Relaxed structures from a DFT study of a vacancy of O next to interstitial H in ZnO (P63mc)

They can include metastable forms, forms that only their symmetry keeps from distorting, and reference structures, such as a clean host or a free molecule. Many lattices were held, and may come from another functional. Learned potentials proposed many of the starting structures, and made any amorphous part.

A supercell with the defect (1 H, 35 O and 36 Zn atoms, charge +1), relaxed in r2SCAN:
72
Lattice="1.6177 -8.4059 -5.2115 -1.6177 8.4059 -5.2115 9.7063 0 -5.2115" pbc="T T T"
O 8.089 -0.93 -13.662
Zn 9.705 -1.87 -13.039
Zn 8.09 0.934 -13.035
O 8.065 -4.717 -11.052
O 6.477 -1.877 -11.058
O 9.702 -1.884 -11.059
O 8.107 0.934 -11.056
O 6.468 3.758 -11.055
O 8.089 6.54 -11.061
O 4.853 0.94 -10.973
Zn 9.694 -3.753 -10.434
Zn 6.474 -3.733 -10.417
Zn 4.855 -0.972 -10.442
Zn 1.621 -0.941 -10.431
Zn 8.093 -0.936 -10.428
Zn 3.191 1.898 -10.445
Zn 6.513 1.899 -10.448
Zn 4.849 4.692 -10.43
Zn 8.105 4.673 -10.431
O 3.241 -3.739 -8.454
O 9.702 -3.743 -8.459
O 1.62 -0.935 -8.452
O -0.005 1.868 -8.456
O 1.62 4.676 -8.455
O 4.849 4.678 -8.452
O 8.09 4.668 -8.452
O 8.064 -6.549 -8.443
O 6.47 -3.732 -8.444
O 4.853 -0.946 -8.433
O 8.088 -0.932 -8.45
O 3.219 1.879 -8.436
O 6.485 1.88 -8.439
Zn 4.853 0.939 -8.148
Zn 1.619 -4.672 -7.826
Zn 4.854 -4.668 -7.823
Zn 8.09 -4.665 -7.821
Zn 3.22 -1.881 -7.82
Zn 6.487 -1.873 -7.813
Zn 9.707 -1.876 -7.828
Zn 1.596 0.924 -7.824
Zn 8.108 0.928 -7.822
Zn 0 3.738 -7.829
Zn 3.233 3.759 -7.817
Zn 6.47 3.761 -7.822
Zn 1.611 6.538 -7.823
Zn 4.858 6.545 -7.825
Zn 6.468 -7.469 -7.742
O 0.011 3.727 -5.851
O 3.219 -7.474 -5.843
O 1.618 -4.664 -5.847
O 4.85 -4.65 -5.846
O 3.258 -1.826 -5.839
O 6.445 -1.821 -5.833
O 1.667 0.926 -5.841
O 8.042 0.94 -5.839
O 3.261 3.69 -5.835
O 1.622 6.52 -5.845
H 4.852 0.93 -5.658
Zn 1.6 -6.534 -5.221
Zn 3.227 -3.718 -5.22
Zn 1.6 -0.949 -5.212
Zn 4.849 -0.921 -5.185
Zn 8.103 -0.937 -5.211
Zn 0.024 1.864 -5.22
Zn 3.241 1.858 -5.188
Zn 6.459 1.859 -5.186
Zn 1.626 4.65 -5.22
O 1.617 -0.936 -3.24
O 4.851 -0.906 -3.231
O 0.007 1.866 -3.243
O 3.255 1.856 -3.234
Zn 1.615 0.926 -2.611

A supercell with the defect (1 H, 35 O and 36 Zn atoms, charge +1), relaxed in HSE06:
72
Lattice="1.6177 -8.4059 -5.2115 -1.6177 8.4059 -5.2115 9.7063 0 -5.2115" pbc="T T T"
O 8.088 -0.932 -13.662
Zn 9.705 -1.871 -13.04
Zn 8.094 0.931 -13.035
O 8.067 -4.709 -11.052
O 6.475 -1.876 -11.057
O 9.702 -1.878 -11.059
O 8.105 0.934 -11.056
O 6.468 3.755 -11.055
O 8.087 6.539 -11.06
O 4.854 0.939 -10.982
Zn 6.474 -3.733 -10.418
Zn 9.698 -3.745 -10.435
Zn 4.853 -0.969 -10.445
Zn 1.617 -0.94 -10.43
Zn 8.092 -0.935 -10.428
Zn 3.197 1.895 -10.449
Zn 6.511 1.895 -10.449
Zn 4.851 4.687 -10.43
Zn 8.103 4.673 -10.431
O 3.24 -3.74 -8.452
O 9.702 -3.743 -8.458
O 1.619 -0.935 -8.45
O -0.003 1.867 -8.454
O 1.62 4.675 -8.453
O 4.85 4.677 -8.451
O 8.089 4.667 -8.451
O 8.069 -6.548 -8.443
O 6.47 -3.733 -8.444
O 4.852 -0.944 -8.435
O 8.087 -0.933 -8.449
O 3.223 1.877 -8.438
O 6.483 1.877 -8.439
Zn 4.853 0.937 -8.139
Zn 6.471 -7.47 -7.754
Zn 1.618 -4.672 -7.828
Zn 4.854 -4.664 -7.821
Zn 8.089 -4.664 -7.821
Zn 3.22 -1.88 -7.823
Zn 6.485 -1.872 -7.817
Zn 9.706 -1.877 -7.828
Zn 1.601 0.925 -7.824
Zn 8.107 0.928 -7.824
Zn -0.001 3.737 -7.829
Zn 3.233 3.756 -7.82
Zn 6.47 3.757 -7.824
Zn 1.607 6.537 -7.822
Zn 4.859 6.543 -7.824
O 3.223 -7.474 -5.843
O 1.616 -4.665 -5.847
O 4.85 -4.651 -5.844
O 3.254 -1.831 -5.84
O 6.448 -1.826 -5.835
O 1.663 0.929 -5.84
O 8.049 0.939 -5.84
O 0.009 3.728 -5.849
O 3.257 3.697 -5.836
O 1.619 6.524 -5.843
H 4.854 0.933 -5.671
Zn 1.606 -6.533 -5.221
Zn 3.227 -3.722 -5.22
Zn 1.602 -0.945 -5.212
Zn 4.848 -0.946 -5.181
Zn 8.101 -0.936 -5.212
Zn 0.018 1.866 -5.221
Zn 3.224 1.872 -5.182
Zn 6.483 1.873 -5.182
Zn 1.622 4.656 -5.219
O 1.615 -0.936 -3.239
O 4.85 -0.91 -3.23
O 0.008 1.865 -3.242
O 3.254 1.858 -3.231
Zn 1.615 0.925 -2.61

A supercell with the defect (1 H, 35 O and 36 Zn atoms, charge +1), relaxed in PBEsol:
72
Lattice="1.6177 -8.4059 -5.2115 -1.6177 8.4059 -5.2115 9.7063 0 -5.2115" pbc="T T T"
O 8.088 -0.931 -13.662
Zn 9.704 -1.871 -13.037
Zn 8.091 0.932 -13.034
O 8.065 -4.716 -11.053
O 6.478 -1.877 -11.058
O 9.702 -1.883 -11.059
O 8.108 0.935 -11.056
O 6.467 3.759 -11.056
O 8.088 6.54 -11.061
O 4.853 0.94 -10.98
Zn 9.693 -3.751 -10.433
Zn 6.474 -3.734 -10.417
Zn 4.855 -0.971 -10.444
Zn 1.62 -0.94 -10.429
Zn 8.093 -0.935 -10.427
Zn 3.193 1.898 -10.447
Zn 6.513 1.898 -10.449
Zn 4.85 4.693 -10.429
Zn 8.104 4.673 -10.43
O 3.24 -3.74 -8.454
O 9.701 -3.743 -8.459
O 1.618 -0.936 -8.451
O -0.005 1.868 -8.455
O 1.619 4.676 -8.454
O 4.848 4.677 -8.452
O 8.088 4.667 -8.452
O 8.066 -6.549 -8.444
O 6.47 -3.733 -8.445
O 4.853 -0.949 -8.435
O 8.089 -0.933 -8.45
O 3.217 1.879 -8.439
O 6.486 1.879 -8.44
Zn 4.852 0.937 -8.151
Zn 1.618 -4.672 -7.826
Zn 4.854 -4.667 -7.821
Zn 8.089 -4.666 -7.821
Zn 3.218 -1.881 -7.821
Zn 6.488 -1.873 -7.814
Zn 9.708 -1.877 -7.826
Zn 1.597 0.923 -7.823
Zn 8.108 0.927 -7.822
Zn -0.001 3.738 -7.828
Zn 3.232 3.757 -7.818
Zn 6.469 3.759 -7.823
Zn 1.61 6.539 -7.821
Zn 4.858 6.544 -7.824
Zn 6.469 -7.47 -7.748
O 0.01 3.728 -5.85
O 3.219 -7.474 -5.843
O 1.618 -4.661 -5.847
O 4.85 -4.648 -5.845
O 3.258 -1.825 -5.84
O 6.447 -1.821 -5.835
O 1.667 0.927 -5.841
O 8.045 0.941 -5.84
O 3.26 3.691 -5.836
O 1.621 6.52 -5.843
H 4.855 0.931 -5.653
Zn 1.602 -6.53 -5.22
Zn 3.228 -3.716 -5.218
Zn 1.601 -0.947 -5.211
Zn 4.85 -0.921 -5.185
Zn 8.103 -0.934 -5.211
Zn 0.024 1.865 -5.219
Zn 3.243 1.858 -5.187
Zn 6.462 1.859 -5.187
Zn 1.627 4.651 -5.218
O 1.616 -0.936 -3.24
O 4.851 -0.909 -3.231
O 0.007 1.866 -3.242
O 3.254 1.856 -3.233
Zn 1.616 0.927 -2.609

A supercell with the defect (1 H, 35 O and 36 Zn atoms, charge +1), relaxed in RPBE:
72
Lattice="1.6177 -8.4059 -5.2115 -1.6177 8.4059 -5.2115 9.7063 0 -5.2115" pbc="T T T"
O 8.085 -0.925 -13.655
Zn 9.702 -1.874 -13.044
Zn 8.079 0.944 -13.034
O 8.051 -4.716 -11.06
O 6.459 -1.863 -11.054
O 9.695 -1.888 -11.063
O 8.094 0.949 -11.053
O 6.464 3.745 -11.051
O 8.091 6.535 -11.065
O 4.854 0.945 -10.995
Zn 9.684 -3.759 -10.438
Zn 6.47 -3.72 -10.415
Zn 1.627 -0.941 -10.445
Zn 4.853 -0.935 -10.392
Zn 8.088 -0.928 -10.441
Zn 3.218 1.887 -10.398
Zn 6.488 1.887 -10.399
Zn 4.849 4.699 -10.44
Zn 8.106 4.664 -10.441
O 8.056 -6.554 -8.481
O 9.696 -3.751 -8.461
O 3.247 -3.746 -8.458
O 1.615 -0.941 -8.463
O 8.092 -0.934 -8.461
O -0.008 1.868 -8.461
O 1.621 4.683 -8.459
O 4.845 4.692 -8.46
O 8.088 4.663 -8.46
O 6.468 -3.737 -8.441
O 4.852 -0.921 -8.391
O 3.239 1.865 -8.397
O 6.462 1.866 -8.398
Zn 4.852 0.938 -7.867
Zn 1.619 -4.673 -7.833
Zn 4.855 -4.685 -7.819
Zn 8.086 -4.681 -7.819
Zn 3.215 -1.887 -7.831
Zn 6.492 -1.874 -7.823
Zn 9.707 -1.882 -7.833
Zn 1.592 0.918 -7.834
Zn 8.113 0.926 -7.831
Zn 0.003 3.74 -7.835
Zn 3.234 3.761 -7.828
Zn 6.462 3.765 -7.833
Zn 1.625 6.547 -7.821
Zn 4.844 6.558 -7.824
Zn 6.47 -7.468 -7.747
O 1.615 -4.66 -5.852
O 0.02 3.727 -5.855
O 3.234 -7.465 -5.839
O 4.851 -4.662 -5.841
O 3.253 -1.822 -5.847
O 6.452 -1.812 -5.84
O 1.669 0.915 -5.848
H 4.853 0.931 -5.818
O 8.043 0.936 -5.846
O 3.27 3.686 -5.844
O 1.641 6.527 -5.84
Zn 1.604 -6.533 -5.229
Zn 3.23 -3.716 -5.227
Zn 1.592 -0.957 -5.207
Zn 4.848 -0.907 -5.221
Zn 8.111 -0.936 -5.205
Zn 3.255 1.846 -5.222
Zn 0.028 1.861 -5.227
Zn 6.447 1.851 -5.222
Zn 1.639 4.652 -5.226
O 4.849 -0.893 -3.269
O 3.263 1.849 -3.269
O 1.62 -0.937 -3.234
O 0.015 1.863 -3.247
Zn 1.63 0.93 -2.608
